Relaxed surfaces of MnGaSn (P4/nmm)

Miller indices refer to the conventional cell with roughly a = 4.2 Å, c = 6.2 Å. A slab's termination, or an adsorbate's site, needn't be the most stable one. Unless it was free, the lattice is the bulk crystal's, which may come from another functional.

A (111) slab (8 Ga, 8 Mn and 8 Sn atoms), relaxed in r2SCAN:
24
Lattice="6.0185 0 0 3.0092 6.9495 0 0 0 23.7013" pbc="T T F"
Ga 6.019 0.714 7.37
Sn 3.009 0.877 7.352
Mn 4.481 5.578 7.882
Mn 7.556 5.578 7.881
Sn 6.018 3.308 8.165
Ga 3.009 3.447 8.344
Ga 6.019 6.488 9.929
Sn 3.009 6.664 10.1
Mn 4.537 4.344 10.483
Mn 7.5 4.344 10.483
Sn 3.009 2.036 10.957
Ga 6.019 2.251 11.064
Ga 3.009 5.133 12.637
Sn 6.019 5.348 12.744
Mn 1.528 3.04 13.218
Mn 4.491 3.04 13.218
Sn 6.018 0.719 13.601
Ga 3.009 0.896 13.772
Ga 6.019 3.937 15.358
Sn 3.009 4.076 15.536
Mn 1.472 1.805 15.819
Mn 4.547 1.806 15.82
Sn 6.019 6.507 16.349
Ga 3.009 6.67 16.331

A (001) slab (4 Ga, 4 Mn and 4 Sn atoms), relaxed in r2SCAN:
12
Lattice="4.2557 0 0 0 4.2557 0 0 0 24.3096" pbc="T T F"
Sn 3.192 3.192 6.916
Ga 1.064 1.064 7.421
Mn 3.192 1.064 9.002
Mn 1.064 3.192 9.002
Ga 3.192 3.192 10.661
Sn 1.064 1.064 10.903
Sn 3.192 3.192 13.407
Ga 1.064 1.064 13.649
Mn 3.192 1.064 15.307
Mn 1.064 3.192 15.307
Ga 3.192 3.192 16.889
Sn 1.064 1.064 17.393

A (100) slab (6 Ga, 6 Mn and 6 Sn atoms), relaxed in r2SCAN:
18
Lattice="4.2557 0 0 0 6.2642 0 0 0 24.9193" pbc="T T F"
Mn 1.064 0.05 7.143
Sn 3.192 4.481 7.113
Ga 3.192 1.685 7.192
Sn 1.064 1.929 9.228
Ga 1.064 4.608 9.219
Mn 3.192 0.014 9.316
Mn 1.064 0.011 11.358
Ga 3.192 1.666 11.434
Sn 3.192 4.389 11.425
Sn 1.064 1.874 13.495
Ga 1.064 4.597 13.486
Mn 3.192 6.253 13.562
Mn 1.064 6.25 15.604
Ga 3.192 1.656 15.701
Sn 3.192 4.335 15.692
Ga 1.064 4.579 17.728
Sn 1.064 1.783 17.807
Mn 3.192 6.214 17.776

A (113) slab (14 Ga, 14 Mn and 14 Sn atoms), relaxed in r2SCAN:
42
Lattice="6.0185 0 0 3.0092 10.9882 0 0 0 25.9512" pbc="T T F"
Sn 6.018 1.161 7.125
Ga 3.008 1.431 7.469
Mn 1.486 3.467 7.858
Mn 4.53 3.467 7.858
Ga 3.008 5.537 8.369
Sn 6.018 5.737 8.439
Sn 6.019 9.745 8.616
Ga 3.01 9.977 9.037
Mn 1.492 1.115 9.633
Mn 4.526 1.115 9.633
Ga 6.018 3.301 10.124
Sn 3.009 3.385 10.332
Sn 3.011 7.324 10.435
Ga 6.02 7.401 10.639
Mn 4.554 9.585 11.177
Mn 7.485 9.585 11.178
Ga 3.01 0.754 11.803
Sn 6.019 0.861 11.999
Sn 6.02 4.895 12.312
Ga 3.011 4.991 12.522
Mn 4.487 7.142 12.976
Mn 7.554 7.142 12.976
Ga 3.011 9.294 13.429
Sn 6.02 9.39 13.639
Sn 3.01 2.436 13.952
Ga 6.019 2.542 14.148
Mn 1.466 4.699 14.774
Mn 4.554 4.699 14.774
Ga 6.02 6.883 15.312
Sn 3.011 6.96 15.517
Sn 3.009 10.9 15.619
Ga 6.018 10.983 15.827
Mn 1.517 2.182 16.318
Mn 4.501 2.182 16.318
Ga 3.01 4.308 16.915
Sn 6.019 4.54 17.335
Sn 6.018 8.548 17.513
Ga 3.008 8.747 17.582
Mn 4.53 10.818 18.093
Mn 7.504 10.818 18.093
Ga 6.018 1.866 18.482
Sn 3.009 2.135 18.827

A (112) slab (10 Ga, 10 Mn and 10 Sn atoms), relaxed in r2SCAN:
30
Lattice="6.0185 0 0 0 8.6869 0 0 0 23.3987" pbc="T T F"
Sn 0 2.024 7.023
Ga 3.01 2.324 7.358
Mn 1.487 4.412 7.399
Mn 4.531 4.412 7.399
Ga 3.009 6.548 7.513
Sn 0 6.76 7.536
Sn 3.01 0.038 9.172
Ga 0 0.142 9.366
Mn 1.449 2.396 9.554
Mn 4.57 2.396 9.555
Ga 0 4.662 9.642
Sn 3.009 4.75 9.841
Sn 0 6.689 11.434
Ga 3.01 6.829 11.596
Mn 1.534 0.347 11.699
Mn 4.486 0.347 11.699
Ga 3.01 2.553 11.803
Sn 0 2.693 11.964
Sn 3.009 4.632 13.558
Ga 0 4.72 13.756
Mn 1.449 6.985 13.844
Mn 4.57 6.986 13.844
Ga 0 0.553 14.033
Sn 3.01 0.657 14.227
Sn 0 2.621 15.863
Ga 3.009 2.834 15.886
Mn 1.487 4.97 16
Mn 4.531 4.969 15.999
Ga 3.01 7.058 16.041
Sn 0 7.358 16.375

A (211) slab (12 Ga, 12 Mn and 12 Sn atoms), relaxed in r2SCAN:
36
Lattice="7.5731 0 0 -2.7901 8.2267 0 0 0 25.1575" pbc="T T F"
Ga -2.12 7.095 7.413
Mn 2.958 6.451 7.781
Sn 0.264 5.823 7.92
Sn 1.964 1.358 8.226
Mn 6.863 0.761 8.588
Ga 4.317 0.171 8.854
Ga 3.039 4.075 8.931
Mn 0.526 3.437 9.354
Sn 5.409 2.889 9.616
Sn 4.52 6.632 10.143
Mn 1.776 6.093 10.345
Ga -0.753 5.356 10.671
Ga 0.73 1.182 10.861
Mn 5.772 0.479 11.236
Sn 0.246 8.118 11.508
Sn 2.147 3.681 11.724
Mn -0.603 3.107 12.129
Ga 4.432 2.409 12.445
Ga 3.141 6.397 12.713
Mn 0.603 5.699 13.028
Sn 5.426 5.126 13.434
Sn 7.327 0.688 13.65
Mn 4.591 0.1 13.921
Ga -0.73 7.624 14.296
Ga 0.753 3.45 14.487
Mn 5.797 2.714 14.813
Sn 3.053 2.174 15.015
Sn 2.163 5.917 15.542
Mn -0.526 5.368 15.804
Ga 4.534 4.732 16.226
Ga 6.045 0.408 16.303
Mn 0.709 8.046 16.569
Sn -1.964 7.448 16.931
Sn -0.264 2.982 17.238
Mn 4.615 2.355 17.377
Ga 2.12 1.712 17.745

A (211) slab (12 Ga, 12 Mn and 12 Sn atoms), relaxed in r2SCAN:
36
Lattice="7.5731 0 0 -2.7901 8.2267 0 0 0 25.022" pbc="T T F"
Sn 4.36 6.673 7.303
Mn 1.704 6.057 7.666
Ga -0.842 5.437 7.992
Ga 0.603 1.026 8.159
Mn 5.7 0.454 8.567
Sn 0.21 8.131 8.66
Sn 2.019 3.607 8.842
Mn -0.696 3.051 9.243
Ga 4.346 2.396 9.697
Ga 3.142 6.359 9.923
Mn 0.594 5.697 10.279
Sn 5.401 5.065 10.553
Sn 7.294 0.68 10.911
Mn 4.567 0.056 11.155
Ga -0.753 7.599 11.505
Ga 0.784 3.389 11.555
Mn 5.785 2.72 12.089
Sn 3.044 2.107 12.33
Sn 2.138 5.888 12.692
Mn -0.604 5.275 12.933
Ga 5.934 0.396 13.517
Ga 4.398 4.606 13.467
Mn 0.614 7.94 13.867
Sn -2.112 7.315 14.111
Sn -0.219 2.93 14.469
Mn 4.587 2.299 14.743
Ga 2.039 1.636 15.099
Ga 0.836 5.599 15.325
Mn 5.877 4.944 15.779
Sn 3.163 4.388 16.18
Sn 2.182 8.09 16.362
Mn -0.519 7.541 16.455
Ga 4.579 6.969 16.863
Ga 6.024 2.558 17.03
Mn 3.478 1.938 17.356
Sn 0.821 1.322 17.719

A (105) slab (18 Ga, 18 Mn and 18 Sn atoms), relaxed in r2SCAN with the first 24 atoms held:
54
Lattice="4.2557 0 0 0 22.1815 0 0 0 27.6608" pbc="T T F"
Mn 3.192 10.682 11.727
Sn 3.192 17.338 11.73
Ga 3.192 4.093 11.947
Ga 1.064 15.231 12.108
Sn 1.064 1.986 12.325
Mn 1.064 8.641 12.328
Mn 3.192 6.6 12.929
Sn 3.192 13.255 12.932
Ga 3.192 0.01 13.149
Ga 1.064 11.148 13.31
Mn 1.064 4.559 13.53
Sn 1.064 20.085 13.527
Mn 3.192 2.518 14.131
Sn 3.192 9.173 14.134
Ga 3.192 18.109 14.351
Ga 1.064 7.066 14.512
Mn 1.064 0.476 14.732
Sn 1.064 16.002 14.728
Sn 3.192 5.09 15.336
Mn 3.192 20.617 15.333
Ga 3.192 14.027 15.553
Ga 1.064 2.983 15.713
Sn 1.064 11.92 15.93
Mn 1.064 18.575 15.934
Sn 1.064 18.113 7.321
Ga 3.192 20.518 7.34
Ga 3.192 16.293 8.325
Sn 1.064 14.142 8.504
Mn 1.064 20.655 8.74
Mn 3.192 18.749 9.305
Ga 3.192 12.251 9.595
Sn 1.064 10.115 9.736
Mn 1.064 16.775 9.946
Sn 3.192 21.417 10.422
Mn 3.192 14.749 10.486
Ga 3.192 8.186 10.804
Sn 1.064 6.034 10.898
Ga 1.064 19.303 10.952
Mn 1.064 12.733 11.132
Mn 3.192 16.525 16.529
Ga 3.192 9.955 16.709
Sn 3.192 1.042 16.763
Ga 1.064 21.072 16.857
Sn 1.064 7.841 17.239
Mn 1.064 14.508 17.175
Mn 3.192 12.484 17.715
Sn 3.192 19.144 17.925
Ga 1.064 17.006 18.066
Mn 1.064 10.509 18.356
Mn 3.192 8.603 18.921
Sn 3.192 15.117 19.156
Ga 1.064 12.965 19.337
Ga 1.064 8.741 20.321
Sn 3.192 11.145 20.34

A (311) slab (16 Ga, 16 Mn and 16 Sn atoms), relaxed in r2SCAN:
48
Lattice="7.5731 0 0 -0.3986 11.3858 0 0 0 25.4288" pbc="T T F"
Ga 0.235 9.892 7.379
Mn 5.308 9.204 7.634
Sn 2.596 8.546 7.746
Sn 1.948 0.84 8.559
Ga 5.541 6.733 8.595
Mn 2.989 6.002 8.796
Mn 6.857 0.177 8.865
Sn 0.301 5.354 8.994
Ga 3.902 10.981 9.019
Ga 3.061 3.507 9.698
Mn 0.559 2.753 9.987
Sn 6.887 8.984 10.005
Sn 5.429 2.18 10.157
Mn 4.135 8.448 10.158
Ga 1.602 7.681 10.406
Ga 0.741 0.295 11.147
Sn 4.531 5.815 11.165
Mn 5.371 10.899 11.404
Mn 1.783 5.259 11.458
Ga 6.813 4.438 11.594
Sn 2.628 10.293 11.616
Sn 2.153 2.621 12.352
Ga 5.528 8.368 12.541
Mn 6.962 1.981 12.67
Mn 3.003 7.647 12.759
Ga 4.436 1.26 12.888
Sn 0.238 7.007 13.078
Ga 3.151 5.19 13.835
Sn 6.938 10.721 13.812
Mn 0.608 4.369 13.971
Mn 4.195 10.115 14.025
Sn 5.433 3.814 14.264
Ga 1.65 9.333 14.281
Ga 0.789 1.947 15.023
Mn 5.829 1.18 15.271
Sn 4.535 7.448 15.272
Sn 3.077 0.644 15.424
Mn 1.833 6.875 15.442
Ga 6.904 6.121 15.732
Sn 2.09 4.274 16.435
Ga 5.663 10.032 16.41
Mn 6.975 3.625 16.634
Mn 3.108 9.451 16.563
Ga 4.423 2.895 16.834
Sn 0.443 8.789 16.869
Sn 7.369 1.082 17.683
Mn 4.656 0.424 17.794
Ga 1.758 11.123 18.05

A (311) slab (16 Ga, 16 Mn and 16 Sn atoms), relaxed in r2SCAN:
48
Lattice="7.5731 0 0 -0.3986 11.3858 0 0 0 24.113" pbc="T T F"
Sn 4.349 4.093 7.328
Ga 0.234 9.856 7.344
Mn 1.705 3.472 7.633
Sn 2.633 8.555 7.669
Mn 5.336 9.183 7.662
Ga 6.745 2.84 7.792
Sn 1.979 0.85 8.359
Ga 5.399 6.621 8.38
Mn 6.837 0.273 8.687
Mn 2.906 5.99 8.748
Sn 0.217 5.429 8.877
Ga 3.902 10.96 9.019
Ga 3.128 3.546 9.911
Sn 6.896 9.099 10.015
Mn 0.596 2.771 10.11
Mn 4.174 8.461 10.112
Sn 5.397 2.121 10.255
Ga 1.624 7.716 10.324
Ga 0.762 0.289 11.017
Sn 4.528 5.867 11.115
Mn 1.764 5.254 11.414
Mn 5.368 10.949 11.457
Ga 6.807 4.486 11.605
Sn 2.626 10.294 11.602
Sn 2.157 2.599 12.511
Ga 5.549 8.407 12.508
Mn 6.989 1.944 12.656
Mn 3.019 7.638 12.699
Sn 0.255 7.026 12.998
Ga 4.42 1.218 13.096
Ga 3.159 5.177 13.789
Sn 6.959 10.772 13.859
Mn 0.609 4.432 14.001
Mn 4.187 10.122 14.003
Sn 5.46 3.794 14.098
Ga 1.655 9.347 14.202
Ga 0.881 1.933 15.094
Sn 4.566 7.464 15.236
Mn 5.917 1.234 15.427
Mn 1.877 6.903 15.365
Ga 6.957 6.272 15.733
Sn 3.203 0.657 15.754
Ga 5.611 10.053 16.322
Sn 2.15 4.338 16.444
Mn 7.02 3.71 16.451
Mn 3.078 9.421 16.48
Ga 4.549 3.037 16.77
Sn 0.434 8.8 16.785

A (103) slab (12 Ga, 12 Mn and 12 Sn atoms), relaxed in r2SCAN:
36
Lattice="4.2557 0 0 0 14.2211 0 0 0 27.5523" pbc="T T F"
Ga 3.192 13.372 7.288
Sn 1.064 11.046 7.699
Mn 1.064 13.775 8.652
Ga 3.192 9.44 9.024
Sn 1.064 7.438 9.541
Mn 3.192 12.004 9.581
Sn 3.192 0.591 10.157
Mn 1.064 10.239 10.533
Ga 3.192 5.677 11.006
Ga 1.064 12.864 11.104
Sn 1.064 3.753 11.384
Mn 3.192 8.281 11.412
Sn 3.192 11.032 12.238
Mn 1.064 6.486 12.409
Ga 3.192 1.917 12.617
Ga 1.064 9.07 12.917
Mn 3.192 4.477 13.412
Sn 1.064 14.207 13.439
Mn 1.064 2.735 14.131
Sn 3.192 7.226 14.104
Ga 3.192 12.363 14.625
Ga 1.064 5.296 14.926
Mn 3.192 0.726 15.134
Sn 1.064 10.401 15.305
Mn 1.064 13.152 16.131
Sn 3.192 3.459 16.159
Ga 3.192 8.569 16.439
Ga 1.064 1.535 16.537
Mn 3.192 11.194 17.01
Sn 1.064 6.622 17.386
Mn 1.064 9.429 17.961
Sn 3.192 13.996 18.001
Ga 1.064 11.993 18.52
Mn 3.192 7.66 18.891
Sn 3.192 10.388 19.844
Ga 1.064 8.063 20.256

A (214) slab (18 Ga, 18 Mn and 18 Sn atoms), relaxed in r2SCAN:
54
Lattice="9.5161 0 0 3.8064 9.8588 0 0 0 25.8974" pbc="T T F"
Ga 8.047 0.199 7.285
Sn 1.394 1.508 7.532
Mn 4.389 8.674 7.952
Ga 4.267 1.933 8.442
Sn 7.106 2.748 8.539
Mn 7.085 9.393 8.47
Sn 6.204 6.734 8.623
Mn 6.079 0.137 8.997
Ga 8.892 7.596 9.167
Ga 10.027 3.296 9.59
Mn 9.064 0.825 9.734
Sn 11.797 7.961 9.656
Sn 3.3 4.254 9.768
Mn 2.357 1.536 10.308
Ga 5.26 8.891 10.431
Ga 6.143 4.854 10.645
Mn 5.272 2.34 10.872
Sn 9.022 5.646 11.071
Sn 8.089 9.561 11.182
Mn 8.025 3.021 11.328
Ga 7.136 0.446 11.471
Ga 11.9 6.3 11.899
Mn 10.973 3.786 12.076
Sn 0.444 1.149 12.37
Sn 5.211 7.078 12.399
Mn 4.242 4.474 12.604
Ga 3.329 2.004 12.742
Ga 8.091 7.673 13.153
Mn 7.178 5.203 13.292
Sn 6.209 2.599 13.496
Sn 10.976 8.528 13.526
Mn 9.963 5.891 13.819
Ga 9.036 3.377 13.997
Ga 4.283 9.231 14.424
Mn 3.395 6.656 14.567
Sn 3.33 0.116 14.713
Sn 2.398 4.031 14.824
Mn 6.147 7.337 15.023
Ga 5.277 4.823 15.251
Ga 6.16 0.786 15.464
Mn 9.062 8.141 15.587
Sn 8.12 5.423 16.128
Sn 9.139 1.716 16.239
Mn 11.872 8.852 16.162
Ga 10.909 6.382 16.305
Ga 2.528 2.081 16.729
Mn 5.34 9.54 16.898
Sn 5.215 2.943 17.272
Mn 4.334 0.284 17.425
Sn 4.313 6.929 17.357
Ga 7.153 7.744 17.453
Mn 7.03 1.003 17.943
Sn 10.026 8.169 18.363
Ga 12.888 9.479 18.61

A (312) slab (18 Ga, 18 Mn and 18 Sn atoms), relaxed in r2SCAN:
54
Lattice="8.6869 0 0 0.3475 10.5624 0 0 0 24.4217" pbc="T T F"
Sn 5.581 8.797 7.1
Ga 0.937 3.417 7.202
Mn 0.992 0.848 7.432
Ga 5.395 3.545 7.498
Mn 5.534 6.079 7.49
Sn 1.073 8.739 7.51
Sn 3.359 1.966 8.251
Ga 3.28 7.167 8.418
Ga 7.774 7.159 8.416
Sn 7.283 1.654 8.462
Mn 7.627 4.499 8.472
Mn 3.438 9.789 8.53
Sn 1.436 5.36 9.437
Ga 5.767 10.502 9.581
Mn 1.01 2.548 9.816
Mn 5.538 7.823 9.807
Ga 1.229 10.442 9.925
Sn 5.251 5.031 10.068
Sn 7.939 8.853 10.815
Ga 3.254 3.429 10.895
Mn 3.158 0.766 10.956
Ga 7.496 3.345 10.966
Mn 7.71 6.038 10.96
Sn 3.169 8.503 11.082
Sn 5.538 1.788 12.006
Ga 1.207 6.942 12.101
Mn 1.048 4.257 12.191
Mn 5.557 9.531 12.229
Ga 5.398 6.846 12.319
Sn 0.72 1.438 12.414
Sn 3.437 5.285 13.338
Mn 3.1 2.46 13.463
Mn 7.582 7.75 13.459
Ga 3.351 10.36 13.524
Ga 7.797 10.443 13.453
Sn 7.354 4.935 13.604
Sn 1.355 8.757 14.352
Ga 5.376 3.346 14.494
Mn 5.249 0.677 14.603
Mn 1.067 5.965 14.613
Ga 0.838 3.287 14.839
Sn 5.17 8.427 14.982
Mn 3.169 3.999 15.889
Mn 7.666 9.29 15.946
Sn 7.663 1.572 15.957
Ga 3.326 6.621 16.002
Ga 7.519 6.629 16.002
Sn 2.899 1.26 16.168
Sn 5.533 5.049 16.91
Mn 1.071 7.71 16.93
Ga 1.211 10.243 16.922
Mn 5.267 2.377 16.987
Ga 5.669 10.371 17.217
Sn 1.03 4.993 17.321

A (212) slab (14 Ga, 14 Mn and 14 Sn atoms), relaxed in r2SCAN:
42
Lattice="7.5731 0 0 -2.3915 9.2107 0 0 0 24.939" pbc="T T F"
Ga -0.165 8.254 7.181
Mn 3.29 1.385 7.357
Sn 4.755 3.67 7.395
Sn 0.526 1.511 7.79
Mn 2.066 3.91 8.096
Ga 3.482 6.121 8.18
Ga -0.469 4.243 8.66
Mn 0.972 6.492 8.77
Sn 2.551 8.884 8.772
Sn -1.742 6.913 9.316
Mn 2.181 0.091 9.722
Ga 3.567 2.39 9.787
Ga 7.145 0.361 10.334
Mn 0.987 2.668 10.428
Sn 2.518 5.043 10.716
Sn 5.855 2.973 11.083
Mn -0.217 5.367 11.224
Ga 1.194 7.678 11.236
Ga 4.846 5.678 11.979
Mn -1.397 7.989 12.016
Sn 2.544 1.145 12.3
Sn 3.434 8.273 12.638
Mn -0.198 1.428 12.922
Ga 1.132 3.739 12.959
Ga 4.784 1.74 13.703
Mn 6.195 4.05 13.714
Sn 0.123 6.445 13.855
Sn 3.46 4.374 14.222
Mn 4.991 6.75 14.511
Ga -1.168 9.056 14.604
Mn 6.188 0.116 15.216
Ga 2.411 7.027 15.151
Sn 0.147 2.504 15.623
Sn 3.427 0.534 16.166
Mn 5.006 2.926 16.168
Ga -1.126 5.175 16.278
Ga 2.496 3.297 16.758
Mn 3.911 5.508 16.842
Sn 5.451 7.906 17.148
Sn 1.223 5.748 17.543
Mn 2.688 8.033 17.581
Ga 6.142 1.164 17.757

A (213) slab (16 Ga, 16 Mn and 16 Sn atoms), relaxed in r2SCAN:
48
Lattice="8.6869 0 0 2.0849 9.2849 0 0 0 25.6454" pbc="T T F"
Ga 2.445 7.7 7.239
Sn 8.546 1.521 7.609
Mn 2.27 0.072 7.723
Sn 4.638 1.376 8.112
Mn 2.281 2.85 8.339
Ga 8.849 4.32 8.588
Ga 4.482 4.191 8.764
Mn 2.359 5.697 8.94
Sn 8.653 7.248 8.851
Sn 4.792 7.11 9.319
Mn 2.378 8.767 9.725
Ga 6.705 0.905 9.845
Ga 2.576 0.897 10.205
Mn 8.996 2.298 10.383
Sn 6.639 3.868 10.403
Sn 2.665 3.771 11.036
Mn 9.009 5.336 11.084
Ga 6.751 6.764 11.267
Ga 2.624 6.738 11.422
Mn 9.012 8.172 11.652
Sn 4.573 0.387 11.921
Sn 0.606 0.313 12.409
Mn 6.936 1.851 12.481
Ga 4.753 3.327 12.743
Ga 9.144 3.306 12.9
Mn 6.961 4.782 13.162
Sn 4.604 6.32 13.234
Sn 9.324 6.245 13.722
Mn 6.97 7.745 13.991
Ga 4.671 9.18 14.22
Ga 9.231 9.153 14.375
Mn 4.888 1.297 14.559
Sn 2.545 2.862 14.607
Sn 7.258 2.765 15.239
Mn 4.901 4.334 15.259
Ga 2.634 5.736 15.438
Ga 7.192 5.727 15.798
Mn 4.917 7.15 15.919
Sn 2.502 8.808 16.323
Mn 2.852 0.936 16.702
Sn 7.329 8.67 16.792
Ga 0.728 2.442 16.879
Ga 5.048 2.313 17.054
Mn 2.929 3.782 17.304
Sn 9.259 5.256 17.531
Mn 2.941 6.561 17.92
Sn 5.351 5.111 18.034
Ga 4.849 8.219 18.403
